Relaxed structures: Ag(001) on HfO2(210) (polar orthorhombic hafnia structure)

The metal film is strained to fit the substrate, and the learned potential PET-MAD placed it. DFT then relaxed the substrate's upper half and the film's two nearest planes, with the rest of the film rigid.

The substrate's slab alone (32 Hf and 64 O atoms), relaxed in r2SCAN+rVV10:
96
Lattice="0 -10.0897 0 11.3171 -5.0449 0 0 0 28.0477" pbc="T T F"
O 10.199 -14.251 5.508
O 10.199 -9.206 5.508
O 4.4 -8.933 5.5
O 4.4 -3.888 5.5
Hf 5.941 -9.956 6.146
Hf 5.941 -4.911 6.146
O 7.528 -8.741 6.277
Hf 0.212 -8.022 6.302
O 7.528 -3.696 6.277
Hf 0.212 -2.978 6.302
O 7.642 -11.219 6.505
O 1.828 -9.152 6.467
O 7.642 -6.174 6.505
O 1.828 -4.107 6.467
O 1.839 -6.641 6.583
O 1.839 -1.596 6.583
O 5.185 -11.697 6.861
Hf 3.475 -7.803 6.874
O 5.185 -6.652 6.861
Hf 3.475 -2.758 6.874
Hf 9.126 -9.978 7.008
Hf 9.126 -4.933 7.008
O 10.366 -11.705 7.223
O 10.366 -6.66 7.223
Hf 7.016 -12.53 7.928
Hf 7.016 -7.485 7.928
O 11.048 -14.156 8.012
O 5.681 -9.193 7.959
O 11.048 -9.111 8.012
O 5.681 -4.148 7.959
Hf 1.586 -10.247 8.193
Hf 1.586 -5.202 8.193
O 3.173 -8.876 8.583
O 3.173 -3.831 8.583
O 8.513 -13.867 8.686
O 8.513 -8.822 8.686
O 3.252 -11.385 8.79
O 3.252 -6.34 8.79
O 8.553 -11.365 8.994
O 8.553 -6.32 8.994
Hf 10.24 -12.608 9.221
Hf 10.24 -7.563 9.221
O 0.805 -6.847 9.258
O 0.805 -1.802 9.258
O 5.848 -11.919 9.529
Hf 4.739 -10.086 9.523
O 5.848 -6.874 9.529
Hf 4.739 -5.041 9.523
O 1.339 -9.371 10.227
O 1.339 -4.326 10.227
Hf 2.493 -7.629 10.269
Hf 2.493 -2.584 10.269
Hf 8.379 -10.014 10.544
O 6.462 -9.358 10.54
Hf 8.379 -4.969 10.544
O 6.462 -4.313 10.54
O 10.041 -13.845 10.828
O 10.041 -8.8 10.828
O 4.003 -8.882 11.026
O 4.003 -3.837 11.026
O 10.063 -11.302 11.115
O 10.063 -6.257 11.115
O 4.078 -11.418 11.227
O 4.078 -6.373 11.227
Hf 5.686 -7.708 11.606
Hf 5.686 -2.663 11.606
O 7.538 -11.589 11.771
O 1.571 -6.665 11.828
O 7.538 -6.544 11.771
O 1.571 -1.62 11.828
Hf 0.246 -9.994 11.896
Hf 0.246 -4.949 11.896
O 8.203 -9.124 12.557
O 8.203 -4.079 12.557
Hf 9.445 -12.461 12.795
Hf 9.445 -7.416 12.795
Hf 3.793 -10.324 12.918
O 2.067 -9.167 12.906
Hf 3.793 -5.279 12.918
O 2.067 -4.122 12.906
O 5.417 -9.144 13.217
O 5.417 -4.099 13.217
O 10.926 -13.717 13.306
O 5.443 -11.655 13.33
O 10.926 -8.672 13.306
O 5.443 -6.61 13.33
O 11.06 -11.24 13.53
Hf 7.051 -10.507 13.467
O 11.06 -6.195 13.53
Hf 7.051 -5.462 13.467
Hf 1.321 -7.423 13.642
Hf 1.321 -2.378 13.642
O 8.384 -11.674 14.286
O 8.384 -6.629 14.286
O 2.856 -6.399 14.293
O 2.856 -1.354 14.293

The strained film alone (56 Ag atoms), relaxed in r2SCAN+rVV10:
56
Lattice="0 -10.0897 0 11.3171 -5.0449 0 0 0 28.0477" pbc="T T F"
Ag 10.961 -12.373 16.543
Ag 6.919 -12.012 16.543
Ag 9.344 -10.211 16.543
Ag 5.302 -9.85 16.543
Ag 1.26 -9.49 16.543
Ag 7.727 -8.049 16.543
Ag 3.685 -7.688 16.543
Ag 10.152 -6.247 16.543
Ag 6.11 -5.887 16.543
Ag 2.069 -5.526 16.543
Ag 8.535 -4.085 16.543
Ag 4.494 -3.724 16.543
Ag 0.452 -3.364 16.543
Ag 2.877 -1.562 16.543
Ag 10.558 -14.355 18.592
Ag 8.941 -12.193 18.592
Ag 4.899 -11.833 18.592
Ag 7.324 -10.031 18.592
Ag 3.282 -9.67 18.592
Ag 9.749 -8.229 18.592
Ag 5.707 -7.869 18.592
Ag 1.666 -7.508 18.592
Ag 8.133 -6.067 18.592
Ag 4.091 -5.707 18.592
Ag 0.049 -5.346 18.592
Ag 6.516 -3.905 18.592
Ag 2.474 -3.545 18.592
Ag 0.857 -1.382 18.592
Ag 10.962 -12.374 20.688
Ag 6.92 -12.013 20.688
Ag 9.345 -10.212 20.688
Ag 5.303 -9.851 20.688
Ag 1.262 -9.491 20.688
Ag 7.728 -8.049 20.688
Ag 3.687 -7.689 20.688
Ag 10.154 -6.248 20.688
Ag 6.112 -5.887 20.688
Ag 2.07 -5.527 20.688
Ag 8.537 -4.086 20.688
Ag 4.495 -3.725 20.688
Ag 0.453 -3.365 20.688
Ag 2.878 -1.563 20.688
Ag 10.558 -14.356 22.725
Ag 8.941 -12.194 22.725
Ag 4.899 -11.833 22.725
Ag 7.324 -10.031 22.725
Ag 3.282 -9.671 22.725
Ag 9.749 -8.23 22.725
Ag 5.708 -7.869 22.725
Ag 1.666 -7.509 22.725
Ag 8.133 -6.068 22.725
Ag 4.091 -5.707 22.725
Ag 0.049 -5.347 22.725
Ag 6.516 -3.906 22.725
Ag 2.474 -3.545 22.725
Ag 0.857 -1.383 22.725
